Relaxed structures: Al0.875Ga0.125P0.75Sb0.25/Al0.9375Ga0.0625As on AlAs0.625P0.375(110)

Each layer is strained to the substrate's lattice, and an alloy is one quasirandom cell.

Bulk Al0.875Ga0.125P0.75Sb0.25, strained in its (110) plane (14 Al, 2 Ga, 12 P and 4 Sb atoms), relaxed in r2SCAN+rVV10:
32
Lattice="7.9055 0 0 0 11.18 0 0 0 8.0015" pbc="T T T"
Al 3.968 5.643 1.039
P 2.005 4.245 1.126
P 5.903 4.226 1.071
P 1.997 9.73 1.062
P 5.91 9.732 1.066
Al 7.884 11.034 1.133
Al 7.896 5.521 1.166
Al 3.973 11.053 1.151
Al 1.995 2.63 2.882
P 3.979 1.345 2.967
P 7.877 1.346 2.972
Al 5.902 2.755 2.981
P 3.974 7.023 2.981
P 7.882 7.044 2.963
Al 1.991 8.334 2.999
Al 5.914 8.366 2.985
Al 7.752 5.628 4.813
Ga 3.955 11.107 4.85
Sb 1.995 4.213 4.944
P 5.882 4.223 4.908
P 2.004 9.737 4.93
P 5.906 9.741 4.941
Al 0.003 11.064 4.853
Al 4.075 5.756 4.981
Sb 7.871 1.346 7.012
Sb 3.982 1.358 7.019
Al 5.933 3.057 6.99
P 3.981 7.028 7.027
Sb 7.904 6.999 7.01
Al 2.12 8.503 6.994
Ga 5.826 8.513 7.021
Al 1.966 2.941 7.187

Bulk Al0.9375Ga0.0625As, strained in its (110) plane (Al0.9375Ga0.0625As), relaxed in r2SCAN+rVV10:
{"group": "Pmm2", "cell": {"a": 7.905, "b": 8.077, "c": 11.18}, "sites": [["Al", "1a", 0, 0, 0.7492], ["Al", "1b", 0, 0.5, 0.2494], ["Al", "1b", 0, 0.5, 0.7492], ["Al", "1c", 0.5, 0, 0.2488], ["Al", "1c", 0.5, 0, 0.7491], ["Al", "1d", 0.5, 0.5, 0.2492], ["Al", "1d", 0.5, 0.5, 0.7492], ["Al", "4i", 0.2498, 0.2501, 0.4991], ["Al", "4i", 0.2501, 0.2498, 0.9992], ["As", "2e", 0.25, 0, 0.8758], ["As", "2e", 0.2504, 0, 0.3759], ["As", "2f", 0.2499, 0.5, 0.876], ["As", "2f", 0.25, 0.5, 0.3759], ["As", "2g", 0, 0.25, 0.6259], ["As", "2g", 0, 0.2503, 0.1256], ["As", "2h", 0.5, 0.2499, 0.6257], ["As", "2h", 0.5, 0.2501, 0.1258], ["Ga", "1a", 0, 0, 0.2492]]}

A superlattice of the two layers (58 Al, 32 As, 6 Ga, 24 P and 8 Sb atoms), relaxed in r2SCAN:
128
Lattice="7.9055 0 0 0 11.18 0 0 0 32.1565" pbc="T T T"
P 1.973 4.168 1.005
Al 7.901 5.528 1.028
P 1.972 9.774 1.041
P 5.929 9.774 0.994
Al 3.962 11.103 0.989
Al 7.892 11.117 1.011
P 5.931 4.169 1.057
Al 3.956 5.52 1.079
Al 1.983 2.614 2.811
P 3.981 1.333 2.872
P 7.872 1.334 2.921
P 3.976 7.02 2.935
P 7.88 7.037 2.855
Al 5.918 8.382 2.912
Al 5.912 2.744 2.97
Al 1.985 8.34 2.952
Al 7.754 5.631 4.725
Al 0.004 11.044 4.79
Ga 3.953 11.1 4.763
Sb 2 4.217 4.864
P 5.882 4.23 4.87
Al 4.078 5.767 4.939
P 2.007 9.727 4.884
P 5.904 9.731 4.881
Sb 7.874 1.343 6.943
Sb 3.983 1.354 6.941
Al 5.936 3.053 6.937
Sb 7.904 6.994 6.935
Al 2.12 8.498 6.943
P 3.98 7.027 6.982
Ga 5.826 8.51 6.961
Al 1.969 2.94 7.111
P 5.904 4.224 9.01
Al 3.968 5.636 8.98
P 1.997 9.733 9
P 5.912 9.733 9.004
P 2.005 4.239 9.058
Al 7.898 5.519 9.099
Al 7.886 11.037 9.072
Al 3.973 11.057 9.086
Al 1.995 2.636 10.826
P 3.978 1.348 10.909
P 7.879 1.348 10.914
Al 5.905 2.752 10.91
P 3.973 7.02 10.917
P 7.886 7.035 10.907
Al 1.991 8.331 10.926
Al 5.917 8.358 10.916
P 5.886 4.224 12.823
Al 7.759 5.624 12.768
P 2.003 9.743 12.842
Al 0.004 11.062 12.793
Ga 3.955 11.105 12.794
Sb 1.997 4.204 12.905
Al 4.077 5.746 12.909
P 5.908 9.747 12.86
Al 5.936 3.038 14.88
P 3.987 7.048 14.93
Al 2.121 8.496 14.88
Ga 5.826 8.526 14.93
Sb 3.993 1.343 14.98
Sb 7.864 1.329 14.965
Sb 7.9 7.015 14.963
Al 1.968 2.9 15.136
As 5.893 4.238 17.019
Al 3.965 5.73 16.96
As 2 9.727 17.03
As 2.013 4.267 17.13
As 5.906 9.721 17.091
Al 7.894 11.1 17.144
Al 7.893 5.594 17.159
Al 3.963 11.14 17.187
Al 5.917 2.818 19.04
As 0.002 1.406 19.084
As 3.95 1.403 19.137
Al 1.987 2.825 19.106
As 0.003 6.984 19.15
As 3.95 6.971 19.074
Al 1.984 8.385 19.076
Al 5.922 8.367 19.111
Al 0 0.03 21.113
Al 3.952 0.014 21.141
As 1.974 4.181 21.136
As 5.932 4.174 21.088
Al 3.954 5.588 21.094
Al 7.903 5.594 21.143
As 1.972 9.784 21.093
As 5.932 9.787 21.107
As 7.904 1.392 23.139
Al 1.976 2.804 23.148
Al 5.928 2.808 23.125
As 0.002 6.984 23.146
As 3.95 6.98 23.112
Al 1.976 8.404 23.119
Ga 5.929 8.402 23.131
As 3.953 1.392 23.15
As 5.927 4.187 25.15
Al 3.954 5.609 25.144
Al -0.001 0.008 25.15
Al 3.952 0.008 25.157
As 1.976 4.192 25.156
Al 7.902 5.604 25.157
As 1.976 9.772 25.151
As 5.927 9.776 25.157
As 3.954 1.388 27.169
As 7.903 1.388 27.168
Al 1.976 2.804 27.169
Al 5.927 2.809 27.177
As 3.952 6.982 27.169
As 7.904 6.986 27.167
Al 1.976 8.399 27.179
Al 5.927 8.397 27.177
Al 3.952 0.013 29.186
Al 7.904 0.012 29.19
As 1.976 4.189 29.179
As 5.927 4.184 29.206
Al 3.953 5.608 29.193
Al 7.903 5.604 29.175
As 1.976 9.769 29.211
As 5.927 9.769 29.203
As 0.002 1.395 31.204
As 3.948 1.396 31.195
Al 1.976 2.831 31.208
Al 5.927 2.822 31.248
As 0.009 6.961 31.201
As 3.942 6.957 31.237
Ga 5.928 8.382 31.233
Al 1.975 8.408 31.254
